Relaxed surfaces of ZnNi2Al (Fm-3m)

Miller indices refer to the conventional cell with roughly a = 5.7 Å. A slab's termination, or an adsorbate's site, needn't be the most stable one. Unless it was free, the lattice is the bulk crystal's, which may come from another functional.

A (110) slab (7 Al, 14 Ni and 7 Zn atoms), relaxed in r2SCAN:
28
Lattice="4.0392 0 0 0 5.7122 0 0 0 26.0975" pbc="T T F"
Zn 0 0 6.861
Al 0 2.856 6.908
Ni 2.02 1.454 7.108
Ni 2.02 4.258 7.108
Al 2.02 0 9.014
Ni 0 1.427 8.999
Ni 0 4.285 8.999
Zn 2.02 2.856 9.051
Zn 0 0 11.022
Ni 2.02 1.422 11.028
Al 0 2.856 11.027
Ni 2.02 4.29 11.028
Al 2.02 0 13.049
Ni 0 1.427 13.049
Zn 2.02 2.856 13.049
Ni 0 4.285 13.049
Zn 0 0 15.075
Ni 2.02 1.422 15.07
Al 0 2.856 15.07
Ni 2.02 4.29 15.07
Zn 2.02 2.856 17.046
Al 2.02 0 17.084
Ni 0 1.427 17.099
Ni 0 4.285 17.099
Ni 2.02 1.454 18.989
Ni 2.02 4.258 18.989
Zn 0 0 19.237
Al 0 2.856 19.19

A (331) slab (16 Al, 32 Ni and 16 Zn atoms), relaxed in r2SCAN:
64
Lattice="4.0392 0 0 0 17.6063 0 0 0 24.4638" pbc="T T F"
Zn 0 17.497 7.103
Ni 0 7.229 7.537
Ni 2.02 16.083 7.526
Al 2.02 5.941 7.635
Al 0 14.734 7.57
Zn 2.02 3.223 8.139
Ni 0 4.633 8.114
Ni 2.02 13.461 8.103
Zn 0 12.034 8.177
Ni 0 1.903 8.705
Ni 2.02 10.714 8.737
Al 2.02 0.522 8.842
Al 0 9.298 8.817
Ni 2.02 7.936 9.167
Ni 0 16.671 9.338
Zn 0 6.492 9.703
Zn 2.02 15.274 9.709
Ni 2.02 5.074 9.972
Ni 0 13.909 9.958
Al 0 3.725 10.297
Al 2.02 12.512 10.28
Ni 2.02 2.332 10.562
Ni 0 11.095 10.586
Zn 0 0.929 10.938
Zn 2.02 9.702 10.915
Ni 0 8.377 11.248
Ni 2.02 17.175 11.211
Al 2.02 6.967 11.541
Al 0 15.752 11.614
Ni 0 5.582 11.941
Ni 2.02 14.349 11.935
Zn 2.02 4.181 12.245
Zn 0 12.962 12.218
Ni 0 2.794 12.528
Ni 2.02 11.561 12.523
Al 2.02 1.391 12.85
Al 0 10.176 12.923
Ni 2.02 8.766 13.215
Ni 0 17.575 13.253
Zn 0 7.441 13.549
Zn 2.02 16.214 13.526
Ni 2.02 6.048 13.878
Ni 0 14.811 13.901
Al 0 4.631 14.183
Al 2.02 13.418 14.167
Ni 2.02 3.234 14.506
Ni 0 12.069 14.492
Zn 0 1.869 14.755
Zn 2.02 10.651 14.76
Ni 2.02 0.472 15.126
Ni 0 9.207 15.297
Al 2.02 7.845 15.647
Al 0 16.621 15.622
Ni 0 6.429 15.727
Ni 2.02 15.24 15.759
Zn 2.02 5.109 16.287
Ni 2.02 12.51 16.349
Zn 0 13.92 16.325
Ni 0 3.682 16.361
Al 0 11.202 16.829
Ni 0 1.06 16.937
Al 2.02 2.409 16.893
Ni 2.02 9.914 16.927
Zn 2.02 17.252 17.361

A (111) slab (10 Al, 20 Ni and 10 Zn atoms), relaxed in r2SCAN with the first 18 atoms held:
40
Lattice="4.0392 0 0 0 6.996 0 0 0 30.4698" pbc="T T F"
Ni 2.02 1.166 11.937
Ni 0 4.664 11.937
Al 0 0 12.761
Al 2.02 3.498 12.761
Ni 0 2.332 13.586
Ni 2.02 5.83 13.586
Zn 2.02 1.166 14.41
Zn 0 4.664 14.41
Ni 0 0 15.235
Ni 2.02 3.498 15.235
Al 0 2.332 16.059
Al 2.02 5.83 16.059
Ni 2.02 1.166 16.884
Ni 0 4.664 16.884
Zn 0 0 17.708
Zn 2.02 3.498 17.708
Ni 0 2.332 18.533
Ni 2.02 5.83 18.533
Ni 0 4.683 7.339
Zn 0 0.053 7.796
Zn 2.02 3.419 7.751
Ni 2.02 5.789 8.609
Ni 0 2.377 8.734
Al 2.02 1.155 9.327
Al 0 4.683 9.565
Ni 0 0.047 10.282
Ni 2.02 3.459 10.325
Zn 0 2.329 11.146
Zn 2.02 5.839 11.085
Al 2.02 1.157 19.378
Al 0 4.665 19.351
Ni 2.02 3.535 20.154
Ni 0 6.949 20.18
Zn 0 2.319 20.906
Zn 2.02 5.834 21.141
Ni 0 4.624 21.815
Ni 2.02 1.204 21.866
Al 0 6.974 22.617
Al 2.02 3.545 22.688
Ni 0 2.316 23.19

A (210) slab (16 Al, 32 Ni and 16 Zn atoms), relaxed in r2SCAN:
64
Lattice="5.7122 0 0 0 12.773 0 0 0 24.1984" pbc="T T F"
Zn 0 12.598 7.045
Al 2.856 12.579 7.135
Ni 1.46 4.615 7.838
Ni 4.252 4.615 7.838
Ni 1.431 10.81 7.812
Ni 4.282 10.81 7.812
Zn 2.856 2.629 8.06
Zn 0 8.848 8.124
Al 0 2.698 8.166
Al 2.856 8.879 8.201
Ni 1.414 0.76 8.819
Ni 4.299 0.76 8.819
Ni 1.447 7.014 8.876
Ni 4.266 7.014 8.876
Zn 0 5.174 9.623
Al 2.856 5.159 9.643
Al 0 11.557 9.607
Zn 2.856 11.564 9.626
Ni 1.439 3.193 10.143
Ni 4.273 3.193 10.143
Ni 1.421 9.59 10.163
Ni 4.292 9.59 10.163
Al 0 7.643 10.744
Zn 0 1.291 10.779
Al 2.856 1.285 10.774
Zn 2.856 7.651 10.764
Ni 1.423 12.161 11.504
Ni 4.289 12.161 11.504
Ni 1.43 5.748 11.561
Ni 4.283 5.748 11.561
Al 0 3.812 12.088
Zn 2.856 3.815 12.095
Zn 0 10.235 12.103
Al 2.856 10.238 12.11
Ni 1.427 8.302 12.637
Ni 4.286 8.302 12.637
Ni 1.433 1.89 12.694
Ni 4.279 1.89 12.694
Zn 0 6.399 13.434
Al 0 12.765 13.425
Zn 2.856 12.759 13.42
Al 2.856 6.408 13.455
Ni 1.435 4.461 14.035
Ni 4.277 4.461 14.035
Ni 1.417 10.857 14.055
Ni 4.295 10.857 14.055
Zn 0 2.486 14.573
Al 2.856 2.493 14.592
Al 0 8.891 14.555
Zn 2.856 8.877 14.575
Ni 1.409 7.037 15.322
Ni 4.303 7.037 15.322
Ni 1.442 0.517 15.38
Ni 4.27 0.517 15.38
Al 0 5.171 15.997
Al 2.856 11.353 16.033
Zn 2.856 5.202 16.074
Zn 0 11.421 16.138
Ni 1.425 3.24 16.386
Ni 4.287 3.24 16.386
Ni 1.396 9.435 16.361
Ni 4.316 9.435 16.361
Al 0 1.471 17.063
Zn 2.856 1.452 17.153
